Relaxed point defects in BaTa2O6 (P-31m)

Each is one defect in a periodic cell, named by the atoms that it adds and removes. Nearby atoms may have rearranged, and its site needn't be the most stable one. Unless it was free, the lattice is the bulk crystal's, which may come from another functional.

Ta in place of one O atom (Ba8O47Ta17, charge +5), loosely relaxed in r2SCAN:
72
Lattice="-5.3513 -9.2688 0 -10.7027 0 0 0 0 -11.3571" pbc="T T T"
Ta -7.28 0.001 -10.625
O -11.906 -7.798 -9.752
O -6.559 -1.472 -9.754
O -6.415 -7.327 -9.704
O -9.121 -6.667 -9.715
O -11.315 -4.783 -9.697
O -5.95 -4.483 -9.701
O -3.78 -2.582 -9.717
O -11.769 -1.934 -9.697
O -8.193 -9.266 -9.617
O -14.444 -6.542 -9.62
O -9.099 -2.725 -9.622
Ta -5.428 -6.055 -8.68
Ta -10.784 -3.212 -8.678
Ta -10.589 -6.241 -8.555
Ta -5.241 -3.021 -8.551
Ta -7.945 -7.732 -8.415
Ta -2.597 -1.531 -8.408
Ta -13.555 -7.577 -8.231
Ta -8.214 -1.688 -8.235
O -9.967 -4.772 -7.578
O -4.625 -4.492 -7.572
O -12.28 -6.472 -7.454
O -6.963 -6.328 -7.473
O -12.324 -2.946 -7.475
O -6.933 -2.789 -7.458
O -13.165 -9.267 -7.357
O -9.641 -7.556 -7.435
O -4.287 -1.717 -7.424
O -7.359 -9.267 -7.317
O -4.422 -7.258 -7.286
O -9.783 -2.002 -7.289
Ba -10.729 -9.268 -5.583
Ba -8.04 -4.668 -5.587
Ba -2.697 -4.607 -5.586
Ba -15.998 -9.264 -5.523
O -3.107 -0.002 -4.188
O -6.388 -7.3 -4.065
O -9.198 -6.55 -4.113
O -3.847 -2.713 -4.121
O -11.729 -1.961 -4.061
O -5.897 -4.576 -3.953
O -11.258 -4.693 -3.948
O -11.847 -7.533 -3.841
O -14.4 -6.417 -3.828
O -9.043 -2.851 -3.833
O -6.487 -1.726 -3.835
O -8.64 0.001 -3.573
Ta -8.012 -7.694 -3.078
Ta -2.656 -1.58 -3.08
Ta -10.749 -6.244 -2.842
Ta -5.406 -6.096 -2.756
Ta -10.751 -3.178 -2.759
Ta -5.395 -3.027 -2.845
Ta -13.473 -7.617 -2.689
Ta -8.122 -1.65 -2.691
O -2.211 -0.004 -1.881
O -9.545 -7.371 -1.809
O -7.023 -6.506 -1.777
O -1.666 -2.776 -1.783
O -4.178 -1.925 -1.803
O -10.233 -4.699 -1.667
O -4.9 -4.576 -1.661
O -4.374 -7.343 -1.587
O -12.301 -6.518 -1.587
O -6.948 -2.75 -1.591
O -9.719 -1.93 -1.586
O -13.049 -9.267 -1.108
Ba -4.283 -0.013 -0.217
Ba -8.086 -4.731 -0.076
Ba -2.751 -4.528 -0.075
Ba -0.277 -0.001 -0.111

Ta in place of one O atom (Ba8O47Ta17, charge -1), loosely relaxed in r2SCAN:
72
Lattice="-5.3513 -9.2688 0 -10.7027 0 0 0 0 -11.3571" pbc="T T T"
Ba -8.015 -4.866 -11.261
Ba -2.695 -4.393 -11.259
Ba -4.439 -0.016 -11.326
Ba -0.336 0.001 -11.267
Ta -12.822 -9.26 -10.637
O -7.957 -9.262 -9.69
O -6.387 -7.09 -9.74
O -9.084 -6.734 -9.685
O -11.275 -4.928 -9.681
O -5.898 -4.339 -9.674
O -3.745 -2.502 -9.693
O -11.753 -2.173 -9.749
O -11.639 -7.886 -9.599
O -6.302 -1.386 -9.601
O -3.602 -6.181 -9.528
O -8.959 -3.085 -9.536
Ta -5.265 -5.958 -8.573
Ta -10.619 -3.311 -8.594
Ta -13.471 -7.81 -8.544
Ta -10.759 -6.43 -8.525
Ta -5.408 -2.827 -8.522
Ta -8.137 -1.44 -8.548
Ta -7.866 -7.678 -8.43
Ta -2.512 -1.587 -8.426
O -4.466 -7.354 -7.475
O -10.096 -4.843 -7.451
O -9.855 -1.876 -7.516
O -9.533 -7.621 -7.409
O -6.959 -6.297 -7.421
O -4.747 -4.411 -7.445
O -12.32 -2.982 -7.433
O -4.185 -1.654 -7.403
O -1.896 -0.001 -7.37
O -12.206 -6.675 -7.271
O -6.883 -2.606 -7.295
O -7.843 0 -7.175
Ba -15.778 -9.263 -5.759
Ba -10.963 -9.259 -5.779
Ba -13.395 -4.769 -5.772
Ba -8.043 -4.508 -5.769
O -3.341 -0.007 -4.114
O -6.431 -7.43 -4.04
O -9.173 -6.431 -4.039
O -3.825 -2.843 -4.045
O -1.07 -1.839 -4.039
O -3.752 -6.478 -3.862
O -11.329 -4.649 -3.948
O -5.983 -4.623 -3.947
O -9.099 -2.781 -3.868
O -13.906 -9.266 -3.758
O -11.833 -7.498 -3.83
O -6.471 -1.755 -3.819
Ta -8.083 -7.722 -3.055
Ta -2.726 -1.562 -3.058
Ta -10.77 -6.195 -2.824
Ta -5.437 -6.162 -2.803
Ta -10.778 -3.115 -2.807
Ta -5.421 -3.079 -2.828
Ta -13.478 -7.679 -2.677
Ta -8.126 -1.584 -2.673
O -2.267 -0.01 -1.855
O -9.643 -7.412 -1.789
O -7.067 -6.515 -1.799
O -1.711 -2.779 -1.809
O -4.278 -1.89 -1.782
O -4.444 -7.436 -1.652
O -10.203 -4.633 -1.699
O -4.874 -4.644 -1.691
O -9.791 -1.838 -1.65
O -12.377 -6.433 -1.633
O -7.03 -2.842 -1.637
O -13.108 -9.266 -1.353

Ta in place of one O atom (Ba8O47Ta17, charge -3), loosely relaxed in r2SCAN:
72
Lattice="-5.3513 -9.2688 0 -10.7027 0 0 0 0 -11.3571" pbc="T T T"
Ba -8.012 -4.896 -11.347
Ba -2.681 -4.366 -11.344
Ba -0.395 -0.002 -11.328
Ta -12.85 -9.254 -10.607
O -11.783 -2.172 -9.76
O -8.026 -9.264 -9.703
O -6.41 -7.103 -9.743
O -9.11 -6.698 -9.671
O -11.321 -4.928 -9.669
O -5.955 -4.341 -9.658
O -3.777 -2.541 -9.684
O -11.661 -7.89 -9.582
O -6.326 -1.379 -9.585
O -3.62 -6.138 -9.507
O -8.976 -3.118 -9.524
Ta -5.294 -5.953 -8.578
Ta -10.643 -3.316 -8.605
Ta -13.501 -7.792 -8.517
Ta -10.805 -6.429 -8.504
Ta -5.456 -2.828 -8.506
Ta -8.172 -1.442 -8.525
Ta -7.909 -7.675 -8.447
Ta -2.555 -1.596 -8.447
O -9.914 -1.832 -7.561
O -4.514 -7.377 -7.497
O -9.574 -7.629 -7.412
O -6.994 -6.307 -7.426
O -10.118 -4.826 -7.442
O -4.782 -4.423 -7.432
O -12.354 -2.979 -7.442
O -4.224 -1.653 -7.407
O -1.952 -0.005 -7.391
O -6.921 -2.632 -7.274
O -13.183 -9.264 -7.182
O -12.236 -6.641 -7.238
Ba -15.852 -9.265 -5.745
Ba -11.007 -9.264 -5.704
Ba -13.425 -4.734 -5.693
Ba -8.062 -4.537 -5.688
O -13.834 -9.266 -4.133
O -6.451 -7.439 -4.069
O -1.104 -1.832 -4.075
O -3.348 0.001 -4.062
O -9.154 -6.406 -3.987
O -3.815 -2.858 -4.004
O -14.428 -6.507 -3.913
O -5.978 -4.658 -3.925
O -11.332 -4.627 -3.921
O -9.097 -2.75 -3.94
O -6.368 -1.718 -3.766
O -11.705 -7.564 -3.748
Ta -8.085 -7.682 -3.017
Ta -2.737 -1.593 -3.025
Ta -5.318 -6.236 -2.878
Ta -10.672 -3.042 -2.887
Ta -13.415 -7.925 -2.708
Ta -10.83 -6.144 -2.715
Ta -5.483 -3.131 -2.732
Ta -8.069 -1.347 -2.713
O -6.963 -6.604 -1.773
O -1.623 -2.69 -1.79
O -9.757 -1.647 -1.755
O -2.351 -0.009 -1.804
O -15.102 -7.63 -1.745
O -9.596 -7.28 -1.69
O -4.813 -4.746 -1.694
O -10.153 -4.523 -1.694
O -7.045 -2.928 -1.656
O -4.25 -2.002 -1.699
O -12.385 -6.355 -1.634
O -7.256 -0.013 -1.282
Ba -4.479 -0.013 -0.053

Ta in place of one O atom (Ba8O47Ta17, charge +2, atomic moments summing to 0.7 μB), loosely relaxed in r2SCAN:
72
Lattice="-5.3513 -9.2688 0 -10.7027 0 0 0 0 -11.3571" pbc="T T T"
Ta -12.762 -9.268 -10.58
O -7.998 -9.263 -9.706
O -11.802 -7.767 -9.693
O -6.385 -7.146 -9.749
O -9.101 -6.735 -9.728
O -11.267 -4.883 -9.708
O -5.925 -4.373 -9.702
O -3.746 -2.519 -9.727
O -11.729 -2.098 -9.74
O -6.45 -1.509 -9.688
O -3.641 -6.271 -9.534
O -9 -2.965 -9.55
Ta -10.667 -6.379 -8.579
Ta -5.347 -5.957 -8.612
Ta -10.697 -3.297 -8.619
Ta -5.319 -2.877 -8.579
Ta -7.869 -7.704 -8.453
Ta -13.529 -7.683 -8.387
Ta -8.163 -1.595 -8.363
Ta -2.522 -1.553 -8.445
O -9.56 -7.627 -7.463
O -6.976 -6.285 -7.464
O -10.086 -4.865 -7.502
O -4.716 -4.398 -7.511
O -12.331 -2.977 -7.468
O -4.213 -1.626 -7.461
O -7.252 -9.262 -7.383
O -4.489 -7.321 -7.423
O -12.189 -6.697 -7.353
O -9.823 -1.973 -7.401
O -6.834 -2.588 -7.327
O -7.996 -0.001 -7.209
Ba -10.907 -9.261 -5.694
Ba -13.397 -4.727 -5.686
Ba -8.065 -4.553 -5.679
Ba -10.501 -0.001 -5.635
O -9.174 -6.456 -4.065
O -3.819 -2.822 -4.069
O -3.289 -0.007 -4.137
O -6.41 -7.399 -4.046
O -11.748 -1.868 -4.04
O -11.3 -4.651 -3.947
O -5.96 -4.617 -3.947
O -11.848 -7.485 -3.836
O -14.428 -6.464 -3.83
O -9.066 -2.794 -3.829
O -6.478 -1.76 -3.818
O -13.91 -9.267 -3.655
Ta -8.06 -7.716 -3.068
Ta -2.701 -1.567 -3.069
Ta -10.756 -6.207 -2.833
Ta -5.427 -6.142 -2.784
Ta -10.764 -3.131 -2.783
Ta -5.403 -3.067 -2.838
Ta -13.471 -7.653 -2.647
Ta -8.112 -1.609 -2.639
O -2.254 -0.007 -1.863
O -9.61 -7.4 -1.803
O -7.051 -6.52 -1.791
O -1.688 -2.765 -1.795
O -4.239 -1.903 -1.793
O -10.217 -4.654 -1.684
O -4.88 -4.625 -1.681
O -4.412 -7.398 -1.608
O -12.332 -6.473 -1.591
O -6.977 -2.8 -1.592
O -9.75 -1.88 -1.596
O -13.064 -9.266 -1.215
Ba -4.406 -0.015 -0.086
Ba -5.669 -9.264 -0.01
Ba -8.055 -4.812 0
Ba -2.714 -4.45 -0.002

Ta in place of one O atom (Ba8O47Ta17, charge +4, atomic moments summing to 0.7 μB), loosely relaxed in r2SCAN:
72
Lattice="-5.3513 -9.2688 0 -10.7027 0 0 0 0 -11.3571" pbc="T T T"
Ta -12.682 -9.266 -10.57
O -8.06 -9.266 -9.677
O -11.829 -7.812 -9.683
O -6.409 -7.22 -9.737
O -9.123 -6.723 -9.731
O -11.271 -4.838 -9.709
O -5.944 -4.407 -9.711
O -3.734 -2.55 -9.733
O -11.707 -2.003 -9.721
O -6.45 -1.475 -9.667
O -3.724 -6.412 -9.61
O -9.032 -2.853 -9.607
Ta -5.411 -5.973 -8.662
Ta -10.725 -3.269 -8.665
Ta -10.612 -6.318 -8.556
Ta -5.249 -2.927 -8.58
Ta -7.9 -7.722 -8.441
Ta -2.527 -1.541 -8.44
Ta -13.573 -7.596 -8.307
Ta -8.178 -1.664 -8.306
O -4.663 -4.431 -7.559
O -6.976 -6.295 -7.482
O -10.005 -4.836 -7.544
O -12.301 -2.966 -7.486
O -7.285 -9.262 -7.359
O -9.599 -7.602 -7.447
O -12.278 -6.534 -7.442
O -6.873 -2.69 -7.396
O -4.217 -1.675 -7.446
O -13.244 -9.259 -7.332
O -4.453 -7.261 -7.343
O -9.764 -2.023 -7.335
Ba -8.053 -4.601 -5.626
Ba -2.716 -4.629 -5.631
Ba -10.57 -0.015 -5.571
Ba -5.459 -0.032 -5.629
O -8.551 -9.267 -4.169
O -6.383 -7.358 -4.052
O -9.18 -6.495 -4.092
O -3.864 -2.746 -4.104
O -11.756 -1.923 -4.055
O -11.293 -4.683 -3.95
O -5.932 -4.595 -3.947
O -11.847 -7.527 -3.833
O -14.401 -6.429 -3.822
O -9.071 -2.831 -3.816
O -6.516 -1.747 -3.813
O -8.618 -0.004 -3.566
Ta -8.03 -7.701 -3.084
Ta -2.695 -1.572 -3.078
Ta -10.753 -6.236 -2.846
Ta -5.417 -6.111 -2.767
Ta -10.784 -3.167 -2.77
Ta -5.417 -3.04 -2.835
Ta -13.478 -7.625 -2.665
Ta -8.147 -1.648 -2.639
O -2.24 -0.007 -1.873
O -9.567 -7.381 -1.811
O -7.032 -6.517 -1.785
O -1.709 -2.784 -1.798
O -4.229 -1.897 -1.803
O -10.247 -4.685 -1.675
O -4.892 -4.591 -1.669
O -4.387 -7.351 -1.588
O -12.304 -6.52 -1.579
O -6.978 -2.783 -1.576
O -9.771 -1.917 -1.583
O -7.756 -0.019 -1.076
Ba -4.33 -0.001 -0.159
Ba -5.648 -9.243 -0.072
Ba -2.73 -4.513 -0.051
Ba -8.093 -4.792 -0.049

Ta in place of one O atom (Ba8O47Ta17, charge -2, atomic moments summing to 0.8 μB), loosely relaxed in r2SCAN:
72
Lattice="-5.3513 -9.2688 0 -10.7027 0 0 0 0 -11.3571" pbc="T T T"
Ba -4.458 -0.02 -11.356
Ba -8.014 -4.836 -11.316
Ba -2.692 -4.416 -11.314
Ba -0.316 -0.005 -11.323
Ta -12.845 -9.26 -10.567
O -6.365 -7.107 -9.752
O -11.738 -2.162 -9.762
O -7.972 -9.262 -9.726
O -9.076 -6.701 -9.697
O -11.275 -4.916 -9.682
O -5.899 -4.351 -9.674
O -3.743 -2.53 -9.706
O -11.627 -7.879 -9.578
O -6.295 -1.394 -9.575
O -3.577 -6.172 -9.504
O -8.936 -3.091 -9.511
Ta -5.253 -5.965 -8.58
Ta -10.608 -3.304 -8.601
Ta -13.458 -7.807 -8.487
Ta -7.867 -7.67 -8.471
Ta -10.764 -6.417 -8.518
Ta -5.414 -2.841 -8.513
Ta -2.515 -1.597 -8.465
Ta -8.131 -1.433 -8.49
O -4.468 -7.362 -7.469
O -10.085 -4.825 -7.452
O -9.87 -1.849 -7.524
O -9.53 -7.611 -7.43
O -6.957 -6.308 -7.438
O -4.74 -4.427 -7.443
O -12.323 -2.976 -7.45
O -4.185 -1.666 -7.421
O -1.938 -0.002 -7.405
O -6.878 -2.645 -7.275
O -12.19 -6.641 -7.242
O -13.146 -9.266 -7.124
Ba -15.877 -9.255 -5.765
Ba -10.89 -9.253 -5.751
Ba -13.407 -4.746 -5.73
Ba -8.053 -4.543 -5.728
O -6.44 -7.394 -4.069
O -9.186 -6.465 -4.05
O -3.828 -2.812 -4.054
O -11.772 -1.871 -4.064
O -3.283 -0.007 -4.118
O -11.316 -4.672 -3.963
O -5.969 -4.598 -3.961
O -14.439 -6.493 -3.874
O -9.07 -2.776 -3.874
O -11.822 -7.563 -3.814
O -6.449 -1.684 -3.8
O -8.842 0 -3.784
Ta -8.073 -7.704 -3.043
Ta -2.708 -1.581 -3.045
Ta -10.808 -6.207 -2.813
Ta -5.38 -6.169 -2.842
Ta -10.714 -3.108 -2.843
Ta -5.449 -3.066 -2.819
Ta -13.464 -7.801 -2.669
Ta -8.102 -1.464 -2.667
O -9.637 -7.402 -1.78
O -7.044 -6.514 -1.811
O -1.679 -2.775 -1.818
O -4.262 -1.906 -1.768
O -2.274 -0.009 -1.842
O -4.45 -7.425 -1.651
O -10.183 -4.64 -1.719
O -4.852 -4.641 -1.713
O -12.374 -6.433 -1.643
O -7.019 -2.843 -1.649
O -9.788 -1.853 -1.648
O -13.289 -9.266 -1.196

Ta in place of one O atom (Ba8O47Ta17, charge -4, atomic moments summing to 0.7 μB), loosely relaxed in r2SCAN:
72
Lattice="-5.3513 -9.2688 0 -10.7027 0 0 0 0 -11.3571" pbc="T T T"
Ta -12.835 -9.252 -10.535
O -6.394 -7.116 -9.756
O -11.771 -2.159 -9.775
O -8.048 -9.262 -9.749
O -9.109 -6.661 -9.679
O -11.33 -4.913 -9.654
O -3.778 -2.572 -9.695
O -11.649 -7.873 -9.559
O -5.96 -4.355 -9.647
O -6.322 -1.397 -9.558
O -3.6 -6.139 -9.484
O -8.958 -3.117 -9.499
Ta -5.282 -5.965 -8.579
Ta -10.633 -3.303 -8.605
Ta -13.483 -7.799 -8.456
Ta -7.915 -7.668 -8.493
Ta -10.816 -6.413 -8.482
Ta -5.464 -2.844 -8.485
Ta -2.561 -1.602 -8.491
Ta -8.163 -1.426 -8.463
O -9.926 -1.804 -7.56
O -4.516 -7.393 -7.49
O -12.358 -2.959 -7.456
O -9.574 -7.621 -7.429
O -6.993 -6.327 -7.44
O -10.115 -4.802 -7.431
O -4.777 -4.442 -7.422
O -4.227 -1.66 -7.424
O -1.99 -0.005 -7.43
O -12.224 -6.615 -7.191
O -6.917 -2.664 -7.241
O -13.126 -9.263 -7.119
Ba -15.952 -9.259 -5.744
Ba -10.942 -9.258 -5.677
Ba -13.408 -4.717 -5.668
Ba -8.054 -4.562 -5.666
O -14.014 -9.266 -4.145
O -6.454 -7.439 -4.062
O -1.104 -1.833 -4.071
O -3.33 -0.002 -4.05
O -9.138 -6.413 -3.994
O -3.795 -2.859 -4.01
O -9.088 -2.764 -3.97
O -14.429 -6.499 -3.95
O -5.98 -4.662 -3.931
O -11.323 -4.623 -3.931
O -11.691 -7.533 -3.798
O -6.342 -1.738 -3.809
Ta -8.079 -7.675 -2.997
Ta -2.73 -1.604 -3.008
Ta -5.282 -6.262 -2.877
Ta -10.635 -3.015 -2.886
Ta -13.386 -7.977 -2.752
Ta -5.488 -3.142 -2.757
Ta -8.034 -1.298 -2.757
Ta -10.836 -6.135 -2.74
O -4.41 -7.62 -1.756
O -6.969 -6.589 -1.771
O -1.625 -2.702 -1.788
O -9.762 -1.663 -1.761
O -2.348 -0.011 -1.786
O -9.599 -7.285 -1.695
O -4.79 -4.749 -1.708
O -10.138 -4.522 -1.707
O -7.017 -2.909 -1.658
O -4.248 -2.004 -1.705
O -12.36 -6.375 -1.636
O -7.511 -0.016 -1.152
Ba -4.508 -0.02 -0.094
Ba -8.012 -4.866 -0.018
Ba -2.675 -4.393 -0.016
Ba -0.343 -0.005 -0.013

Ta in place of one Ba atom (Ba7O48Ta17, charge +3), loosely relaxed in r2SCAN:
72
Lattice="-5.3513 -9.2688 0 -10.7027 0 0 0 0 -11.3571" pbc="T T T"
Ta -1.422 -0.001 -10.792
O -8.438 -9.267 -9.867
O -6.335 -7.708 -9.819
O -0.989 -1.563 -9.816
O -11.776 -7.44 -9.699
O -9.096 -6.546 -9.677
O -14.407 -6.438 -9.657
O -5.958 -4.664 -9.679
O -11.303 -4.603 -9.682
O -9.058 -2.825 -9.657
O -3.746 -2.723 -9.68
O -6.423 -1.821 -9.694
O -8.571 0.001 -9.651
Ta -10.782 -6.164 -8.643
Ta -5.431 -3.103 -8.643
Ta -13.387 -7.764 -8.544
Ta -5.23 -6.136 -8.549
Ta -10.581 -3.128 -8.548
Ta -8.034 -1.502 -8.541
Ta -8.126 -7.628 -8.392
Ta -2.777 -1.643 -8.394
O -6.97 -6.422 -7.56
O -12.325 -2.847 -7.558
O -12.306 -6.444 -7.464
O -4.68 -4.659 -7.509
O -10.04 -4.607 -7.503
O -6.959 -2.831 -7.467
O -2.222 0 -7.476
O -4.319 -7.479 -7.448
O -9.691 -7.419 -7.381
O -9.67 -1.789 -7.444
O -4.343 -1.846 -7.384
O -7.424 0 -7.406
Ba -13.334 -4.748 -5.594
Ba -7.993 -4.524 -5.595
Ba -10.67 0 -5.579
Ba -10.782 -9.265 -5.544
O -13.899 -9.268 -4
O -11.773 -7.334 -3.989
O -3.778 -6.509 -3.984
O -9.132 -2.748 -3.993
O -6.415 -1.925 -3.983
O -6.429 -7.479 -3.868
O -9.024 -6.406 -3.881
O -5.891 -4.676 -3.924
O -11.229 -4.59 -3.93
O -3.671 -2.861 -3.884
O -1.074 -1.781 -3.864
O -8.571 -9.268 -3.625
Ta -13.39 -7.728 -2.845
Ta -8.063 -7.603 -2.757
Ta -5.33 -6.237 -2.768
Ta -10.744 -6.127 -2.796
Ta -5.39 -3.143 -2.797
Ta -10.681 -3.031 -2.77
Ta -2.715 -1.665 -2.758
Ta -8.037 -1.543 -2.846
O -7.383 -0.002 -1.812
O -14.936 -7.423 -1.688
O -12.319 -6.48 -1.7
O -4.838 -4.664 -1.662
O -10.203 -4.608 -1.657
O -6.968 -2.799 -1.705
O -9.575 -1.862 -1.681
O -9.666 -7.39 -1.649
O -6.959 -6.487 -1.61
O -1.608 -2.783 -1.614
O -4.313 -1.881 -1.647
O -2.01 0 -1.218
Ba -10.869 -9.267 -0.091
Ba -2.717 -4.695 -0.077
Ba -8.08 -4.571 -0.077

Ta in place of one Ba atom (Ba7O48Ta17, charge +2, atomic moments summing to 0.8 μB), loosely relaxed in r2SCAN:
72
Lattice="-5.3513 -9.2688 0 -10.7027 0 0 0 0 -11.3571" pbc="T T T"
Ta -6.702 -9.201 -10.879
O -3.047 -0.026 -9.778
O -13.876 -9.246 -9.682
O -6.327 -7.678 -9.739
O -11.764 -7.386 -9.708
O -9.077 -6.522 -9.656
O -14.411 -6.433 -9.652
O -5.953 -4.687 -9.674
O -11.288 -4.577 -9.72
O -9.08 -2.778 -9.705
O -6.423 -1.855 -9.701
O -1.08 -1.602 -9.709
O -3.752 -2.767 -9.635
Ta -13.356 -7.745 -8.56
Ta -5.262 -6.174 -8.554
Ta -10.746 -6.113 -8.617
Ta -5.423 -3.121 -8.602
Ta -10.644 -3.042 -8.631
Ta -8.031 -1.496 -8.566
Ta -8.121 -7.676 -8.398
Ta -2.763 -1.621 -8.388
O -6.972 -6.47 -7.517
O -12.294 -6.426 -7.461
O -4.739 -4.678 -7.472
O -10.08 -4.553 -7.531
O -12.33 -2.832 -7.499
O -6.998 -2.835 -7.47
O -9.675 -1.766 -7.481
O -12.759 -9.263 -7.425
O -14.989 -7.474 -7.443
O -9.705 -7.411 -7.391
O -4.387 -1.848 -7.387
O -2.293 -0.006 -7.354
Ba -10.746 -9.266 -5.58
Ba -13.343 -4.734 -5.622
Ba -8.027 -4.548 -5.638
Ba -10.669 -0.007 -5.612
O -13.897 -9.266 -3.997
O -11.762 -7.343 -3.987
O -3.771 -6.511 -3.976
O -9.122 -2.745 -4.008
O -6.398 -1.923 -3.989
O -6.434 -7.501 -3.862
O -9.019 -6.42 -3.876
O -5.909 -4.696 -3.925
O -11.226 -4.587 -3.941
O -3.668 -2.866 -3.878
O -1.076 -1.769 -3.86
O -3.252 -0.009 -3.644
Ta -8.02 -1.543 -2.855
Ta -13.375 -7.732 -2.839
Ta -5.331 -6.256 -2.774
Ta -10.737 -6.123 -2.804
Ta -5.387 -3.159 -2.811
Ta -10.673 -3.024 -2.785
Ta -8.067 -7.635 -2.746
Ta -2.714 -1.656 -2.742
O -7.34 -0.006 -1.819
O -14.938 -7.454 -1.695
O -12.325 -6.453 -1.713
O -4.833 -4.684 -1.674
O -10.174 -4.599 -1.68
O -6.974 -2.826 -1.725
O -9.567 -1.85 -1.705
O -9.673 -7.384 -1.646
O -6.949 -6.523 -1.595
O -12.304 -2.798 -1.625
O -4.319 -1.906 -1.642
O -2.053 -0.02 -1.292
Ba -8.071 -4.581 -0.052
Ba -10.819 -9.266 -0.039
Ba -2.729 -4.671 -0.049
